Relaxed surfaces of MnS (F-43m)

Miller indices refer to the conventional cell with roughly a = 5.6 Å. A slab's termination, or an adsorbate's site, needn't be the most stable one. Unless it was free, the lattice is the bulk crystal's, which may come from another functional.

A (110) slab with CO added as an adsorbate (1 C, 12 Mn, 1 O and 12 S atoms, net moment 2 μB), relaxed in r2SCAN with the first 12 atoms held:
26
Lattice="6.8046 0 0 2.3169 6.398 0 0 0 24.0487" pbc="T T F"
S 3.438 2.42 5.769
S 7.998 5.619 5.769
Mn 3.646 0.204 6.349
Mn 1.402 3.403 6.349
Mn 4.498 3.13 7.768
Mn 9.059 6.329 7.768
S 6.756 2.335 7.88
S 4.512 5.534 7.88
S 3.358 2.354 9.765
Mn 7.896 3.151 9.835
S 7.919 5.553 9.765
Mn 5.652 6.35 9.835
Mn 4.49 3.143 11.715
Mn 9.045 6.339 11.732
S 6.754 2.349 11.774
S 4.515 5.543 11.779
S 3.327 2.292 13.648
Mn 7.901 3.171 13.735
S 7.946 5.573 13.732
Mn 5.659 6.282 13.785
Mn 4.79 3.307 15.183
Mn 0.238 0.115 15.399
S 6.843 2.33 15.692
S 4.587 5.533 15.742
C 8.695 6.078 17.029
O 8.265 5.797 18.053

A (110) slab (12 Mn and 12 S atoms), relaxed in HSE06+D4 with the first 12 atoms held:
24
Lattice="6.8046 0 0 2.3169 6.398 0 0 0 24.0487" pbc="T T F"
S 3.438 2.42 5.769
S 7.998 5.619 5.769
Mn 3.646 0.204 6.349
Mn 1.402 3.403 6.349
Mn 4.498 3.13 7.768
Mn 9.059 6.329 7.768
S 6.756 2.335 7.88
S 4.512 5.534 7.88
S 3.358 2.354 9.765
Mn 7.896 3.151 9.835
S 7.919 5.553 9.765
Mn 5.652 6.35 9.835
Mn 4.503 3.158 11.707
Mn 9.063 6.357 11.707
S 6.77 2.362 11.798
S 4.526 5.561 11.798
S 3.367 2.35 13.675
S 7.928 5.549 13.675
Mn 7.909 3.144 13.798
Mn 5.665 6.343 13.798
Mn 0.23 0.183 15.27
Mn 4.791 3.382 15.27
S 6.859 2.43 15.816
S 4.615 5.629 15.816

A (110) slab with CO added as an adsorbate (1 C, 12 Mn, 1 O and 12 S atoms), relaxed in HSE06+D4 with the first 12 atoms held:
26
Lattice="6.8046 0 0 2.3169 6.398 0 0 0 24.0487" pbc="T T F"
S 3.438 2.42 5.769
S 7.998 5.619 5.769
Mn 3.646 0.204 6.349
Mn 1.402 3.403 6.349
Mn 4.498 3.13 7.768
Mn 9.059 6.329 7.768
S 6.756 2.335 7.88
S 4.512 5.534 7.88
S 3.358 2.354 9.765
Mn 7.896 3.151 9.835
S 7.919 5.553 9.765
Mn 5.652 6.35 9.835
Mn 4.501 3.155 11.706
Mn 9.057 6.351 11.719
S 6.766 2.356 11.793
S 4.521 5.556 11.793
S 3.368 2.35 13.68
S 7.917 5.542 13.674
Mn 7.905 3.13 13.79
Mn 5.647 6.343 13.79
Mn 4.811 3.4 15.237
Mn 0.104 0.1 15.433
S 6.854 2.416 15.813
S 4.596 5.635 15.816
C 8.04 5.684 17.25
O 7.57 5.352 18.207

A (331) slab (36 Mn and 36 S atoms), relaxed in r2SCAN+rVV10 with the first 32 atoms held:
72
Lattice="7.7731 0 0 0 17.0973 0 0 0 25.9498" pbc="T T F"
Mn 1.943 7.665 10.925
Mn 5.83 7.665 10.925
Mn 0 16.214 10.925
Mn 3.887 16.214 10.925
S 1.943 0.468 11.24
S 5.83 0.468 11.24
S 0 9.016 11.24
S 3.887 9.016 11.24
Mn 0 4.521 12.186
Mn 3.887 4.521 12.186
Mn 1.943 13.07 12.186
Mn 5.83 13.07 12.186
S 1.943 5.872 12.502
S 5.83 5.872 12.502
S 0 14.421 12.502
S 3.887 14.421 12.502
Mn 1.943 1.377 13.448
Mn 5.83 1.377 13.448
Mn 0 9.926 13.448
Mn 3.887 9.926 13.448
S 0 2.728 13.763
S 3.887 2.728 13.763
S 1.943 11.277 13.763
S 5.83 11.277 13.763
Mn 1.943 6.782 14.71
Mn 5.83 6.782 14.71
Mn 0 15.33 14.71
Mn 3.887 15.33 14.71
S 0 8.133 15.025
S 3.887 8.133 15.025
S 1.943 16.681 15.025
S 5.83 16.681 15.025
S 1.984 1.681 7.331
S 5.87 1.681 7.331
Mn 0.062 0.546 7.763
Mn 3.948 0.546 7.763
S 3.858 15.434 8.604
S 7.744 15.434 8.604
S 1.968 6.929 8.663
S 5.854 6.929 8.663
Mn 0.044 5.729 8.991
Mn 3.931 5.729 8.991
Mn 1.906 14.465 9.426
Mn 5.792 14.465 9.426
Mn 1.921 2.284 9.636
Mn 5.808 2.284 9.636
S 2.036 12.207 9.892
S 5.923 12.207 9.892
S 3.872 3.588 9.985
S 7.759 3.588 9.985
Mn 0.105 11.227 10.751
Mn 3.991 11.227 10.751
Mn 3.87 3.604 16.057
Mn 7.756 3.604 16.057
Mn 1.949 12.284 16.067
Mn 5.836 12.284 16.067
S 1.933 4.964 16.244
S 5.82 4.964 16.244
S 3.872 13.591 16.211
S 7.758 13.591 16.211
Mn 1.98 0.947 16.954
Mn 5.867 0.947 16.954
Mn 3.87 9.185 17.301
Mn 7.756 9.185 17.301
S 1.944 10.437 17.473
S 5.83 10.437 17.473
S 0.018 1.922 17.718
S 3.905 1.922 17.718
Mn 1.977 6.531 18.049
Mn 5.864 6.531 18.049
S 0.018 7.407 18.885
S 3.905 7.407 18.885

A (221) slab (24 Mn and 24 S atoms), relaxed in r2SCAN+rVV10 with the first 20 atoms held:
48
Lattice="7.7731 0 0 3.8865 11.7605 0 0 0 24.826" pbc="T T F"
S 3.887 3.286 10.35
S 7.773 3.286 10.35
Mn 3.887 10.476 10.808
Mn 7.773 10.476 10.808
S 1.943 0.025 11.267
S 5.83 0.025 11.267
Mn 5.83 7.215 11.725
Mn 9.716 7.215 11.725
S 3.887 8.524 12.184
S 7.773 8.524 12.184
Mn 3.887 3.954 12.642
Mn 7.773 3.954 12.642
S 1.943 5.263 13.101
S 5.83 5.263 13.101
Mn 1.943 0.692 13.559
Mn 5.83 0.692 13.559
S 3.887 2.002 14.018
S 7.773 2.002 14.018
Mn 3.887 9.192 14.476
Mn 7.773 9.192 14.476
S 1.991 1.622 7.532
S 5.878 1.622 7.532
Mn 3.956 0.441 7.835
Mn 7.842 0.441 7.835
S 3.848 9.915 8.421
S 7.735 9.915 8.421
Mn 5.781 8.885 9.173
Mn 9.668 8.885 9.173
S 5.922 6.583 9.354
S 9.808 6.583 9.354
Mn 1.937 2 9.881
Mn 5.823 2 9.881
Mn 3.989 5.557 10.154
Mn 7.876 5.557 10.154
S 5.834 10.496 14.858
S 9.721 10.496 14.858
Mn 5.832 6.007 15.511
Mn 9.719 6.007 15.511
S 3.87 7.283 15.762
S 7.756 7.283 15.762
Mn 3.874 2.779 16.409
Mn 7.761 2.779 16.409
S 1.947 4.009 16.692
S 5.833 4.009 16.692
Mn 1.984 0.025 16.87
Mn 5.871 0.025 16.87
S 3.912 0.829 17.773
S 7.798 0.829 17.773

A (531) slab (44 Mn and 44 S atoms), relaxed in r2SCAN+rVV10 with the first 40 atoms held:
88
Lattice="6.7754 0 0 2.4911 26.6281 0 0 0 25.6641" pbc="T T F"
S 1.18 4.761 10.857
S 6.884 11.418 10.857
S 5.813 18.075 10.857
S 4.742 24.732 10.857
Mn 5.704 5.522 11.09
Mn 4.633 12.18 11.09
Mn 3.562 18.837 11.09
Mn 2.491 25.494 11.09
S 6.797 1.149 11.787
S 5.726 7.806 11.787
S 4.655 14.463 11.787
S 3.584 21.12 11.787
Mn 4.546 1.91 12.019
Mn 3.475 8.567 12.019
Mn 2.404 15.224 12.019
Mn 8.108 21.881 12.019
S 4.568 4.194 12.716
S 3.497 10.851 12.716
S 2.426 17.508 12.716
S 8.13 24.165 12.716
Mn 2.317 4.955 12.948
Mn 1.246 11.612 12.948
Mn 6.95 18.269 12.948
Mn 5.879 24.926 12.948
S 3.41 0.582 13.645
S 2.338 7.239 13.645
S 8.043 13.896 13.645
S 6.972 20.553 13.645
Mn 1.158 1.343 13.878
Mn 6.863 8 13.878
Mn 5.792 14.657 13.878
Mn 4.72 21.314 13.878
S 1.18 3.627 14.575
S 6.884 10.284 14.575
S 5.813 16.941 14.575
S 4.742 23.598 14.575
Mn 5.704 4.388 14.807
Mn 4.633 11.045 14.807
Mn 3.562 17.702 14.807
Mn 2.491 24.359 14.807
S 4.591 25.408 7.138
S 3.808 22.604 7.947
Mn 2.907 26.622 7.889
S 6.926 2.304 7.974
S 4.511 15.129 8.117
Mn 4.922 3.042 8.829
Mn 2.822 16.349 8.842
Mn 8.544 23.04 8.754
S 4.73 5.37 8.933
S 3.739 12.329 8.95
S 2.628 18.665 8.91
S 8.045 25.324 9.016
Mn 5.741 25.994 9.087
Mn 2.721 6.132 9.723
Mn 1.694 12.772 9.735
Mn 7.39 19.37 9.712
S 2.551 8.46 9.826
S 3.389 1.638 9.929
S 6.982 21.692 9.894
S 7.945 15.057 9.958
Mn 1.156 2.479 10.104
Mn 5.654 15.783 10.052
Mn 4.68 22.453 10.085
Mn 7.297 9.098 10.621
S 5.573 6.694 15.397
Mn 7.743 15.996 15.4
Mn 8.52 21.056 15.371
S 0.038 0.023 15.516
S 4.814 13.296 15.533
S 3.731 19.957 15.533
Mn 4.522 0.676 15.769
Mn 3.34 7.488 15.836
Mn 7.105 13.352 15.92
S 4.506 2.998 16.306
Mn 1.705 10.766 16.304
Mn 6.255 24.063 16.311
S 3.696 9.705 16.515
S 8.301 23.062 16.542
Mn 2.925 14.207 16.602
S 2.746 16.493 16.688
Mn 2.374 3.918 16.766
Mn 7.182 5.994 16.837
Mn 1.56 0.555 17.243
Mn 6.444 3.27 17.462
S 6.027 26.053 17.507
S 2.52 6.109 17.576
S 1.541 12.644 17.675
S 1.489 2.524 18.501

A (211) slab (20 Mn and 20 S atoms), relaxed in r2SCAN+rVV10 with the first 12 atoms held:
40
Lattice="7.7731 0 0 3.8865 9.551 0 0 0 25.5719" pbc="T T F"
S 3.887 0.837 11.657
S 7.773 0.837 11.657
Mn 3.887 3.225 11.657
Mn 7.773 3.225 11.657
S 1.943 4.031 12.786
S 5.83 4.031 12.786
Mn 5.83 6.419 12.786
Mn 9.716 6.419 12.786
Mn 3.887 0.062 13.915
Mn 7.773 0.062 13.915
S 3.887 7.225 13.915
S 7.773 7.225 13.915
S 3.861 6.923 7.036
Mn 3.91 9.07 7.667
S 2.054 0.616 8.197
S 5.764 0.639 8.181
Mn 1.927 2.799 8.813
Mn 5.786 2.807 8.777
Mn 3.886 6.397 9.205
S 7.745 4.02 9.343
S 3.866 3.991 9.397
Mn 7.773 6.352 9.757
Mn 1.95 0.036 10.447
Mn 5.82 0.049 10.452
S 5.759 7.197 10.534
S 9.78 7.205 10.536
Mn 2.052 3.324 15.042
Mn 5.628 3.375 15.04
S 1.925 0.858 15.164
S 5.865 0.852 15.181
S 7.749 4.04 15.963
Mn 3.79 6.273 16.231
Mn 7.718 6.411 16.202
S 3.821 3.909 16.359
Mn 7.75 1.839 16.518
Mn 10.211 9.06 17.15
Mn 5.608 9.028 17.197
S 5.796 6.806 17.424
S 9.647 6.909 17.443
S 7.861 0.615 18.454
